Relaxed structures: amorphous SiO2/HfO2 with an oxide layer of 50% Ge and 50% Po

Each slab has the added oxide between SiO2 below and HfO2 above. Learned potentials melted, quenched and relaxed it. DFT then relaxed only its middle, for up to 12 steps.

A slab (Ge4Hf24O112Po4Si24), relaxed in r2SCAN:
168
Lattice="10.5 0 0 0 10.5 0 0 0 29" pbc="T T F"
O 3.003 5.303 5.033
O 2.218 7.992 5.067
O 0.328 6.162 5.266
O 0.389 10.054 5.303
O 3.007 0.001 5.596
O 3.948 2.685 5.587
Si 1.937 6.441 5.571
O 8.006 0.011 5.724
O 5.602 4.932 5.813
O 9.13 8.247 5.792
Si 1.809 9.397 5.829
Si 4.059 4.326 5.879
O 8.254 5.712 6.031
Si 9.542 6.713 6.144
Si 9.46 9.825 6.087
Si 3.913 1.186 6.306
O 5.473 0.71 6.462
Si 6.841 5.403 6.811
Si 6.946 0.243 6.968
O 2.064 6.485 7.196
O 3.537 4.511 7.36
O 1.465 8.93 7.391
O 6.519 6.773 7.634
O 9.767 10.467 7.577
O 10.076 6.903 7.671
O 3.166 1.264 7.751
O 6.835 9.361 7.838
O 7.665 1.368 7.919
O 7.048 4.171 7.866
Si 1.074 7.456 8.032
O 1.362 4.112 8.541
Si 9.141 1.09 8.593
Si 6.793 7.977 8.693
O 5.426 2.169 8.826
O 10.055 2.446 8.829
Si 2.922 4.294 8.836
Si 6.389 3.439 9.132
Si 3.952 1.559 9.158
Si 0.191 3.747 9.568
O 0.956 7.479 9.63
O 8.081 7.662 9.588
O 3.255 2.927 9.725
O 3.198 5.663 9.65
O 5.553 8.326 9.7
O 10.021 5.208 9.847
O 4.041 0.132 9.981
O 5.599 4.574 9.991
O 9.155 0.33 10.091
O 7.575 2.911 10.098
Si 0.262 6.419 10.687
Si 4.554 9.19 10.659
O 3.407 8.061 10.962
O 0.657 3.438 11.089
Si 3.122 6.452 11.06
Si 8.033 7.351 11.186
Si 5.795 5.095 11.54
O 6.975 6.185 11.489
Si 9.806 0.076 11.562
O 1.602 6.165 11.619
O 9.52 6.891 11.614
Si 7.352 2.606 11.671
O 6.626 1.165 11.85
O 7.587 8.711 11.915
O 0.043 9.184 11.907
O 0.352 1.192 12.029
O 4.343 5.765 11.967
O 5.291 9.608 12.059
O 8.807 2.872 12.305
O 6.289 3.698 12.28
Si 10.45 2.733 12.355
Si 6.869 10.112 12.426
O 8.605 0.211 12.715
O 2.343 9.49 13.313
Ge 0.677 9.101 13.567
O 0.4 3.177 13.801
O 6.113 5.581 13.944
O 6.875 10.136 14.136
O 0.436 7.541 14.34
O 2.904 6.038 14.481
Ge 8.682 0.347 14.631
Ge 4.627 6.225 14.632
Po 3.699 10.313 14.635
O 10.35 10.258 14.619
O 4.768 7.962 14.871
O 3.9 2.018 15.097
O 8.609 2.022 15.12
Po 6.599 3.897 15.326
Hf 10.223 3.281 15.705
O 0.772 4.968 15.727
O 8.358 4.712 15.812
Po 6.622 8.684 15.833
Po 1.532 6.727 15.869
O 4.999 5.105 16.026
O 2.305 9.973 15.998
O 8.268 10.002 16.204
O 5.152 10.035 16.301
O 1.296 2.092 16.402
Ge 2.996 2.494 16.485
O 6.548 3.715 17.542
O 3.28 3.807 17.59
O 9.875 3.686 17.696
O 9.769 6.517 17.725
Hf 1.393 0.122 17.807
O 3.355 1.3 17.828
O 3.501 6.602 17.752
O 10.016 1.104 17.931
O 6.647 6.281 17.924
O 6.658 8.955 17.904
Hf 4.876 5.131 18.137
Hf 8.416 5.064 18.056
O 6.679 0.965 18.159
O 0.089 9.153 18.234
Hf 8.467 10.355 18.345
Hf 4.889 10.3 18.429
O 2.906 9.39 18.57
Hf 10.161 2.57 19.414
Hf 3.261 7.632 19.448
Hf 10.093 7.559 19.37
Hf 6.627 2.49 19.465
Hf 3.043 2.624 19.538
Hf 6.712 7.61 19.491
O 4.893 3.657 19.597
O 8.296 3.661 19.601
O 1.464 1.071 19.733
O 1.372 3.61 19.681
O 8.414 8.833 19.662
O 5.038 8.822 19.762
O 4.925 6.309 19.91
O 8.403 6.287 19.898
O 1.431 6.837 19.865
O 4.851 1.125 19.966
O 8.444 1.133 19.965
O 3.162 2.266 21.596
O 6.659 2.267 21.593
O 10.16 2.269 21.593
O 3.162 7.514 21.58
O 6.665 7.518 21.579
O 10.169 7.515 21.577
O 3.165 4.985 21.779
O 6.663 4.988 21.772
O 10.164 4.987 21.777
O 3.163 10.239 21.784
O 6.662 10.241 21.788
O 10.165 10.241 21.781
Hf 1.414 0.855 22.075
Hf 4.913 0.856 22.08
Hf 8.414 0.856 22.077
Hf 1.415 6.102 22.06
Hf 4.914 6.104 22.058
Hf 8.414 6.105 22.058
Hf 3.164 3.52 23.178
Hf 6.663 3.523 23.173
Hf 10.162 3.521 23.175
Hf 3.163 8.763 23.168
Hf 6.664 8.765 23.169
Hf 10.165 8.764 23.165
O 8.411 2.227 23.549
O 1.413 7.466 23.535
O 4.917 7.471 23.531
O 8.416 7.472 23.531
O 1.409 2.221 23.55
O 4.915 2.225 23.553
O 1.414 4.664 23.593
O 4.915 4.669 23.594
O 8.411 4.67 23.592
O 1.413 9.908 23.597
O 4.91 9.912 23.602
O 8.417 9.913 23.598

A slab (Ge4Hf24O112Po4Si24), relaxed in r2SCAN:
168
Lattice="10.5 0 0 0 10.5 0 0 0 29" pbc="T T F"
O 5.545 3.432 5.135
O 0.218 3.483 5.13
O 7.656 1.917 5.204
O 2.867 2.865 5.168
O 0.972 0.906 5.266
O 0.403 8.743 5.324
O 8.999 10.304 5.323
O 10.279 6.094 5.441
O 8.203 4.44 5.539
Si 1.363 2.436 5.657
Si 7.058 3.302 5.752
Si 0.024 10.211 5.845
Si 9.795 4.607 5.891
O 2.228 7.192 5.853
Si 4.264 2.882 6.014
Si 7.805 0.562 6.068
Si 0.621 7.326 6.064
O 6.435 10.212 6.064
O 4.045 9.175 6.314
O 4.459 1.349 6.543
Si 5.028 10.358 6.846
Si 3.308 7.849 6.862
O 4.31 6.599 7.152
O 1.403 2.57 7.278
O 6.815 3.069 7.322
O 4.238 3.925 7.272
O 10.083 4.404 7.502
O 0.079 10.281 7.482
O 8.265 0.832 7.613
O 0.199 7.421 7.648
O 2.075 5.135 7.683
Si 3.682 5.298 7.905
Si 1.043 3.939 8.078
O 2.537 8.238 8.251
O 5.268 10.115 8.426
Si 9.358 0.05 8.535
Si 6.919 3.318 8.922
Si 1.109 7.889 8.88
O 8.11 9.341 8.854
O 5.775 4.438 9.288
Si 6.529 9.416 9.379
O 3.631 5.701 9.502
O 1.374 3.62 9.622
O 8.278 3.976 9.56
O 6.601 1.988 9.815
O 0.689 9.156 9.755
O 1.181 6.686 9.935
O 5.941 7.959 9.89
O 9.709 0.58 10.018
Si 2.594 6.333 10.622
Si 5.248 4.399 10.835
O 6.584 10.185 10.828
O 3.944 3.421 10.874
Si 10.339 9.844 10.929
Si 2.315 3.646 10.962
Si 8.13 4.544 11.095
O 8.245 6.175 11.115
Si 6.624 1.252 11.293
O 3.231 7.682 11.276
O 9.28 8.757 11.451
O 6.652 3.988 11.603
O 2.185 5.125 11.614
O 4.987 5.751 11.686
O 1.702 2.425 11.77
Po 5.211 7.687 11.849
O 9.158 3.85 12.118
Si 8.787 7.351 12.124
O 0.77 10.457 12.097
O 5.324 1.394 12.237
O 7.947 1.53 12.204
Si 1.079 1.401 12.807
O 10.04 6.755 12.913
Si 8.794 2.599 13.118
O 7.559 7.782 13.101
O 10.217 1.881 13.495
Po 4.365 0.082 13.592
O 2.21 1.216 13.961
O 2.729 4.367 14.108
O 4.291 6.989 14.084
O 8.128 3.018 14.507
O 5.727 9.261 14.549
Ge 10.336 6.36 14.592
Ge 2.956 5.97 14.678
O 1.479 6.953 14.716
O 10.239 4.696 14.931
O 4.728 1.316 14.984
Hf 7.662 8.566 15.065
O 3.119 9.26 15.137
Hf 3.272 2.823 15.277
O 9.21 7.327 15.538
O 4.913 3.798 15.603
Po 1.334 10.048 15.763
O 8.419 10.162 15.815
Hf 4.6 8.055 15.959
Po 9.097 3.581 16.319
O 3.455 6.387 16.371
O 6.596 7.681 16.508
O 7.54 4.922 16.622
O 2.493 0.835 16.721
O 2.285 3.513 16.766
O 7.524 2.164 17.047
Hf 6.039 3.568 17.15
O 1.126 9.199 17.526
Hf 8.455 0.266 17.776
O 3.855 8.494 17.816
O 10.03 1.48 17.927
O 4.69 2.059 17.92
O 9.677 5.349 17.884
Hf 8.142 6.724 17.923
O 4.635 4.87 18.164
O 8.908 8.664 18.167
Hf 3.167 6.513 18.473
Hf 3.019 3.138 18.555
Hf 2.934 10.258 18.611
O 7.014 0.362 19.055
O 2.075 4.79 19.102
O 1.346 7.058 19.115
O 6.832 6.196 19.201
O 1.836 1.7 19.273
O 6.573 3.562 19.333
Hf 0.094 8.629 19.494
Hf 0.205 5.272 19.596
Ge 0.1 1.638 19.682
Hf 5.728 1.643 19.686
Ge 5.562 5.056 19.804
O 1.75 9.654 19.908
O 9.692 0.076 19.977
O 4.285 0.209 19.975
O 9.977 3.298 20.009
O 9.489 6.88 20.048
O 4.304 6.494 20.067
O 4.258 3.397 20.197
O 0.272 1.618 21.732
O 5.521 1.617 21.73
O 0.274 5.118 21.733
O 5.523 5.119 21.732
O 0.273 8.617 21.731
O 5.523 8.617 21.732
O 2.994 1.615 21.926
O 8.245 1.615 21.925
O 2.994 5.114 21.927
O 8.245 5.114 21.927
O 2.995 8.613 21.927
O 8.244 8.614 21.927
Hf 4.108 3.364 22.215
Hf 9.36 3.364 22.215
Hf 4.109 6.864 22.216
Hf 9.359 6.865 22.215
Hf 4.108 10.364 22.214
Hf 9.358 10.365 22.214
Hf 1.522 1.613 23.315
Hf 6.772 1.613 23.315
Hf 1.522 5.113 23.317
Hf 6.773 5.113 23.317
Hf 1.523 8.611 23.317
Hf 6.772 8.612 23.315
O 0.226 3.367 23.689
O 2.668 3.363 23.741
O 5.477 3.367 23.687
O 7.918 3.363 23.739
O 0.226 6.868 23.691
O 2.667 6.861 23.74
O 5.476 6.867 23.691
O 7.917 6.862 23.739
O 0.227 10.367 23.688
O 2.668 10.363 23.737
O 5.476 10.368 23.688
O 7.918 10.363 23.738

A slab (Ge4Hf24O112Po4Si24), relaxed in r2SCAN:
168
Lattice="10.5 0 0 0 10.5 0 0 0 29" pbc="T T F"
O 1.528 5.65 5.079
O 10.086 7.745 5.178
O 4.692 8.739 5.219
O 2.846 0.21 5.327
O 2.357 2.89 5.28
O 7.409 8.107 5.266
O 0.362 1.265 5.354
O 3.949 4.829 5.703
O 2.122 8.178 5.698
O 8.904 10.155 5.747
Si 1.901 1.433 5.842
Si 2.369 4.428 5.833
Si 0.961 7.053 5.76
Si 8.849 8.543 5.899
Si 3.306 9.261 5.926
O 8.444 2.309 5.979
O 6.804 4.389 5.992
Si 5.981 8.136 6.03
Si 9.491 1.085 6.199
Si 5.364 5.053 6.473
O 5.612 6.641 6.513
Si 8.04 3.655 6.803
O 9.398 4.539 7.054
O 1.598 4.3 7.289
O 0.579 6.617 7.277
O 6.166 9.104 7.337
O 1.927 1.31 7.475
O 8.875 8.168 7.473
O 3.611 9.394 7.525
O 9.86 1.13 7.786
Si 0.256 5.11 7.792
O 5.057 4.369 7.904
O 7.438 3.297 8.28
Si 4.966 9.235 8.416
Si 0.757 1.27 8.591
Si 6.01 3.651 8.959
O 5.131 2.326 9.142
Si 8.86 8.095 9.109
O 4.884 7.833 9.239
O 0.085 4.994 9.394
O 0.963 2.583 9.46
O 10.371 8.323 9.545
O 1.13 0.033 9.58
O 4.905 10.342 9.572
O 8.445 6.693 9.849
O 7.894 9.214 9.839
O 2.38 8.076 9.904
Si 5.352 1.226 10.245
Si 1.117 9.048 10.215
Si 0.161 3.67 10.313
O 6.198 4.428 10.349
O 6.938 1.058 10.515
Si 3.826 7.631 10.456
O 9.243 2.948 10.643
O 3.97 6.092 10.979
Si 7.577 10.18 11.091
Ge 5.539 5.539 11.522
Si 8.22 6.563 11.488
O 4.588 1.703 11.578
O 0.984 3.969 11.676
O 6.626 6.917 11.654
O 4.169 8.599 11.687
O 8.93 0.244 11.817
O 1.005 9.14 11.828
Ge 8.902 2.004 12.06
O 8.403 5.109 12.191
O 9.152 7.672 12.248
O 6.55 9.658 12.248
O 2.185 1.718 12.558
Si 5.085 9.199 12.845
Si 3.743 1.422 12.915
O 7.49 2.416 12.948
Si 1.146 2.93 12.903
Ge 0.12 8.264 13.039
O 5.578 4.813 13.11
O 10.207 2.264 13.23
O 4.225 10.475 13.414
O 1.213 7.073 13.786
Po 7.433 4.307 13.928
O 5.247 8.223 14.085
O 3.971 2.387 14.237
O 1.717 3.737 14.209
O 10.269 9.247 14.402
O 8.727 5.741 14.945
Po 8.477 10.278 14.924
Si 2.692 2.854 15.17
O 7.031 1.096 15.621
O 3.811 6.167 15.589
O 7.577 8.647 15.622
O 1.889 1.539 15.65
Po 1.526 6.761 15.779
O 5.945 3.779 15.87
Hf 4.904 8.005 16
O 2.721 8.327 16.307
Ge 4.94 5.07 16.396
O 6.205 6.423 16.384
Hf 8.236 6.864 16.423
Po 5.308 1.441 16.523
O 3.221 3.638 16.488
O 4.823 9.907 16.569
O 9.454 0.037 16.73
O 9.877 2.777 16.729
O 10.27 7.574 16.757
Hf 0.654 1.304 17.135
O 8.572 5.467 17.947
O 3.527 0.953 18.024
O 1.153 9.938 17.992
O 4.391 5.175 18.107
O 1.146 5.235 18.166
O 4.772 7.982 18.238
Hf 3.119 9.424 18.229
Hf 9.882 3.929 18.311
O 8.026 8.003 18.316
Hf 9.809 9.062 18.259
O 6.227 1.534 18.373
O 1.135 2.613 18.601
Hf 2.775 3.832 18.588
O 2.57 7.707 19.346
O 8.647 2.917 19.415
Hf 4.503 6.566 19.595
O 9.376 10.479 19.64
Hf 7.884 1.19 19.737
Hf 8.274 6.522 19.682
Hf 4.587 1.134 19.777
O 3.985 2.962 19.781
Hf 1.126 6.462 19.816
O 10.104 7.766 19.773
O 6.379 5.918 20.068
O 9.877 5.222 20.22
O 2.855 5.258 20.201
O 3.24 10.182 20.164
O 6.305 0.06 20.341
O 1.123 1.214 21.88
O 4.624 1.212 21.882
O 8.126 1.215 21.881
O 1.126 6.462 21.879
O 4.625 6.463 21.877
O 8.124 6.465 21.879
O 1.129 3.936 22.076
O 4.627 3.936 22.076
O 8.127 3.938 22.075
O 1.131 9.187 22.077
O 4.627 9.186 22.077
O 8.127 9.188 22.076
Hf 2.877 5.051 22.363
Hf 6.377 5.051 22.363
Hf 9.877 5.051 22.362
Hf 2.879 10.301 22.367
Hf 6.377 10.302 22.366
Hf 9.879 10.301 22.364
Hf 1.127 2.464 23.464
Hf 4.627 2.466 23.466
Hf 8.127 2.466 23.464
Hf 1.128 7.714 23.463
Hf 4.627 7.713 23.464
Hf 8.126 7.715 23.463
O 2.875 1.173 23.836
O 6.377 1.173 23.836
O 9.877 1.169 23.836
O 2.879 6.422 23.833
O 6.375 6.421 23.834
O 9.876 6.419 23.834
O 2.877 3.614 23.893
O 6.378 3.613 23.89
O 9.877 3.61 23.887
O 2.878 8.863 23.895
O 6.377 8.862 23.892
O 9.878 8.859 23.887

A slab (Ge4Hf24O112Po4Si24), relaxed in r2SCAN:
168
Lattice="10.5 0 0 0 10.5 0 0 0 29" pbc="T T F"
O 2.196 9.582 5.05
O 3.457 1.497 5.189
O 4.907 9.695 5.208
O 2.229 6.995 5.335
O 3.56 4.339 5.432
O 10.252 8.343 5.565
Si 3.481 10.419 5.62
Si 1.383 8.343 5.769
O 7.583 8.795 5.82
Si 3.714 2.834 6.119
Si 2.72 5.62 6.099
O 10.402 2.577 6.33
Si 6.082 9.27 6.285
O 9.355 0.16 6.405
O 1.267 4.969 6.419
Si 9.071 9.065 6.476
O 5.261 2.635 6.639
O 6.335 0.138 7.1
Si 0.986 3.529 7.093
O 5.471 8.047 7.149
Si 9.438 1.567 7.186
O 2.467 2.821 7.216
O 7.912 2.169 7.339
O 3.667 6.087 7.345
O 3.37 10.364 7.26
O 1.453 8.596 7.375
Si 6.341 1.71 7.455
O 9.073 8.654 8.065
Si 4.519 7.212 8.158
Si 2.511 9.425 8.278
O 0.241 3.894 8.467
O 10.253 1.353 8.58
O 9.43 6.233 8.805
O 3.45 8.221 8.868
O 5.946 1.835 8.995
O 5.384 6.474 9.27
Si 9.123 7.726 9.334
O 1.669 10.224 9.391
Si 9.975 4.862 9.517
Si 0.675 0.913 9.898
O 7.721 8.1 10
O 8.813 4.033 10.338
O 10.262 7.996 10.437
Si 5.989 1.427 10.542
O 0.527 5.399 10.62
O 1.794 1.867 10.724
O 6.718 10.492 10.793
O 4.44 1.238 10.943
Si 5.566 6.503 10.873
O 10.086 0.651 11.095
O 6.747 5.445 11.138
Si 7.077 8.962 11.206
O 6.731 2.695 11.259
Si 0.492 6.866 11.334
Si 7.557 4.091 11.416
O 1.995 7.395 11.425
O 5.792 8.004 11.459
O 4.211 5.994 11.588
Si 3.064 1.49 11.729
Si 3.137 6.844 12.419
O 8.107 8.953 12.445
O 2.685 0.13 12.539
Po 9.889 1.938 12.741
O 3.344 2.76 12.719
O 10.276 6.679 12.775
O 8.107 4.173 12.964
O 3.728 8.178 13.086
O 8.189 1.143 13.34
O 2.433 5.9 13.547
O 5.362 4.52 13.578
Si 2.965 9.476 13.659
Si 4.484 3.143 13.83
O 5.497 1.91 14.003
O 7.2 6.909 14.024
O 0.393 0.969 14.096
Ge 8.001 8.498 14.121
O 1.639 8.983 14.475
Po 0.756 6.481 14.603
Po 7.029 5.044 14.688
O 4.051 10.025 14.722
O 6.81 9.591 14.832
O 0.287 4.438 14.875
O 9.538 8.573 14.926
Po 7.099 1.06 15.149
O 3.658 3.486 15.219
Hf 0.279 10.133 15.617
Ge 3.731 4.987 16.071
O 5.299 5.8 16.108
Ge 3.707 0.201 16.244
O 9.019 0.424 16.233
O 2.091 0.913 16.236
O 9.071 5.736 16.232
O 2.32 6.031 16.185
Si 9.933 4.294 16.282
O 8.956 3.047 16.414
O 5.268 0.896 16.636
O 0.376 4.559 17.638
O 0.547 9.835 17.648
O 3.359 9.777 17.711
O 3.697 4.649 17.829
O 7.144 5.049 18.035
O 7.149 7.572 18.034
Hf 8.768 1.176 18.111
O 6.958 2.331 18.065
O 0.176 7.211 18.072
O 7.071 10.453 18.143
O 0.204 1.94 18.238
O 3.689 7.21 18.191
Hf 1.918 6.142 18.303
Hf 5.495 6.228 18.342
Hf 8.785 6.302 18.255
Hf 1.917 0.847 18.4
O 3.801 1.831 18.392
Ge 5.58 1.077 18.5
Hf 0.195 8.808 19.448
Hf 0.195 3.518 19.534
Hf 3.651 8.789 19.509
Hf 7.195 8.985 19.514
O 9.078 10.08 19.459
Hf 3.695 3.496 19.58
Hf 7.185 3.704 19.567
O 9.064 4.837 19.626
O 5.241 10.124 19.61
O 1.928 4.731 19.711
O 5.35 4.807 19.789
O 1.915 9.988 19.858
O 1.933 2.269 20.03
O 5.527 2.277 20.049
O 8.851 2.349 19.956
O 1.906 7.473 19.962
O 5.477 7.591 19.98
O 8.898 7.594 19.957
O 0.179 3.449 21.671
O 3.679 3.448 21.673
O 7.181 3.45 21.672
O 0.179 8.698 21.654
O 3.676 8.697 21.653
O 7.178 8.697 21.655
O 0.181 0.926 21.862
O 3.684 0.924 21.862
O 7.183 0.926 21.863
O 0.18 6.171 21.854
O 3.681 6.172 21.856
O 7.18 6.171 21.855
Hf 1.93 7.289 22.138
Hf 5.431 7.288 22.138
Hf 8.931 7.287 22.138
Hf 1.932 2.04 22.158
Hf 5.432 2.04 22.159
Hf 8.931 2.042 22.158
Hf 3.682 9.95 23.241
Hf 0.181 9.951 23.241
Hf 7.182 9.951 23.242
Hf 0.18 4.707 23.251
Hf 3.68 4.708 23.252
Hf 7.18 4.708 23.252
O 1.928 3.416 23.627
O 5.43 3.416 23.626
O 8.929 3.416 23.627
O 1.932 8.663 23.606
O 5.429 8.662 23.605
O 8.933 8.661 23.606
O 1.932 0.601 23.678
O 5.434 0.601 23.68
O 8.932 0.6 23.68
O 1.929 5.857 23.671
O 5.43 5.858 23.673
O 8.93 5.857 23.673

A slab (Ge4Hf24O112Po4Si24), relaxed in r2SCAN:
168
Lattice="10.5 0 0 0 10.5 0 0 0 30" pbc="T T F"
O 2.8 1.732 5.477
O 3.78 4.45 5.571
O 2.109 9.531 5.71
O 5.702 6.305 5.826
O 2.849 6.98 5.902
Si 4.111 5.93 6.221
Si 3.501 2.99 6.26
O 8.087 7.658 6.296
Si 2.239 0.499 6.408
O 0.204 7.961 6.608
Si 1.842 8.138 6.551
O 4.866 2.257 6.75
O 8.111 5.045 6.698
Si 7.133 6.383 6.698
O 0.777 1.049 6.835
O 9.102 10.183 6.813
O 8.94 2.442 7.123
Si 9.228 8.556 7.065
Si 9.775 1.052 7.422
O 2.535 3.349 7.524
O 3.264 0.193 7.689
Si 8.142 3.76 7.723
O 4.159 5.885 7.845
O 6.579 3.515 8.001
O 2.259 8.384 8.12
Si 5.511 2.351 8.224
O 6.653 6.576 8.24
O 4.837 8.443 8.254
Si 3.508 9.333 8.583
Si 5.133 6.892 8.688
O 8.918 8.432 8.656
O 6.283 1.079 8.87
O 9.939 0.973 9.042
Si 2.794 3.078 9.094
O 8.663 4.085 9.234
O 4.367 2.756 9.293
O 1.718 2.039 9.668
O 2.591 4.469 9.951
O 3.508 9.661 10.134
Si 8.568 8.678 10.221
Si 0.308 1.551 10.313
O 4.997 6.65 10.266
Si 6.86 0.801 10.372
O 8.073 10.229 10.394
O 0.125 4.983 10.47
Si 9.32 4.094 10.665
O 7.28 7.847 10.808
O 9.897 8.235 11.039
O 7.029 2.217 11.13
O 9.865 2.628 11.057
Si 1.595 5.037 11.092
O 5.636 0.148 11.236
O 1.628 6.59 11.522
Si 5.912 7.275 11.451
Si 4.315 9.793 11.518
O 0.789 0.647 11.564
O 8.367 4.856 11.701
Si 0.635 7.785 12.022
O 1.81 8.894 12.018
O 4.911 8.398 12.142
O 3.399 0.218 12.505
O 1.784 4.173 12.452
O 6.226 6.157 12.571
Si 1.777 10.386 12.582
Po 5.922 2.134 12.973
Si 7.454 5.145 12.979
O 4.328 3.752 13.119
O 7.509 0.832 13.435
O 0.092 7.732 13.541
O 6.995 3.729 13.605
Si 2.874 4.052 13.653
O 8.283 5.946 14.117
O 1.335 10.399 14.133
O 2.795 5.494 14.573
O 2.293 2.985 14.755
Po 3.923 7.111 15.033
O 9.352 0.093 15.136
Ge 7.619 0.548 15.153
Po 0.189 9.117 15.229
O 5.95 1.507 15.315
O 9.777 4.261 15.846
Ge 8.431 5.45 15.774
O 6.989 9.503 15.841
O 2.371 8.07 15.892
O 7.071 4.499 16.231
O 4.266 3.769 16.512
O 8.096 1.786 16.554
Hf 6.017 2.982 16.667
Po 2.276 3.792 16.653
O 4.571 6.469 16.733
O 4.316 9.384 16.683
Ge 9.566 2.786 16.754
O 0.668 2.137 16.87
O 8.517 6.766 16.855
O 1.348 10.003 16.942
Ge 5.991 9.373 17.236
Si 2.748 9.196 17.293
O 2.712 2.614 18.307
O 6.23 7.991 18.313
O 2.697 7.947 18.437
O 9.217 3.006 18.461
O 6.505 10.485 18.526
O 6.423 2.677 18.575
O 2.94 10.366 18.608
Hf 1.28 1.131 18.707
O 2.784 5.357 18.737
O 10.027 7.939 18.736
O 9.794 0.365 18.835
O 9.989 5.431 18.794
O 6.381 5.467 18.843
Hf 4.622 6.479 18.837
Hf 8.232 6.621 18.898
Hf 7.995 1.42 19.114
Hf 1.095 6.655 19.237
O 0.985 2.74 20.095
Hf 2.868 3.825 20.208
Hf 9.805 3.983 20.249
O 4.603 7.962 20.238
Hf 9.864 9.295 20.209
Hf 6.232 3.922 20.263
O 8.031 8.113 20.262
Hf 2.955 9.243 20.317
Hf 6.263 9.251 20.273
O 4.544 2.87 20.434
O 1.193 0.064 20.577
O 8.041 2.77 20.602
O 4.542 5.348 20.636
O 8.187 5.361 20.65
O 1.192 8.046 20.63
O 8.006 0.076 20.695
O 1.094 5.274 20.75
O 4.627 10.422 20.775
O 2.848 4.162 22.361
O 6.348 4.161 22.363
O 9.847 4.163 22.364
O 2.848 9.411 22.362
O 6.347 9.412 22.362
O 9.847 9.413 22.361
O 2.848 1.438 22.557
O 6.348 1.439 22.559
O 9.848 1.44 22.558
O 2.848 6.689 22.559
O 6.349 6.688 22.559
O 9.849 6.691 22.555
Hf 1.097 0.327 22.844
Hf 4.598 0.326 22.846
Hf 8.097 0.327 22.846
Hf 1.097 5.577 22.847
Hf 4.598 5.577 22.847
Hf 8.098 5.576 22.846
Hf 2.848 2.912 23.945
Hf 6.348 2.914 23.947
Hf 9.848 2.912 23.947
Hf 2.848 8.162 23.946
Hf 6.349 8.161 23.946
Hf 9.848 8.161 23.945
O 1.101 4.207 24.319
O 4.594 4.207 24.319
O 8.095 4.208 24.321
O 1.096 9.457 24.317
O 4.597 9.456 24.319
O 8.097 9.457 24.319
O 1.097 1.766 24.369
O 4.598 1.766 24.37
O 8.098 1.768 24.371
O 1.097 7.016 24.371
O 4.599 7.016 24.371
O 8.101 7.016 24.371
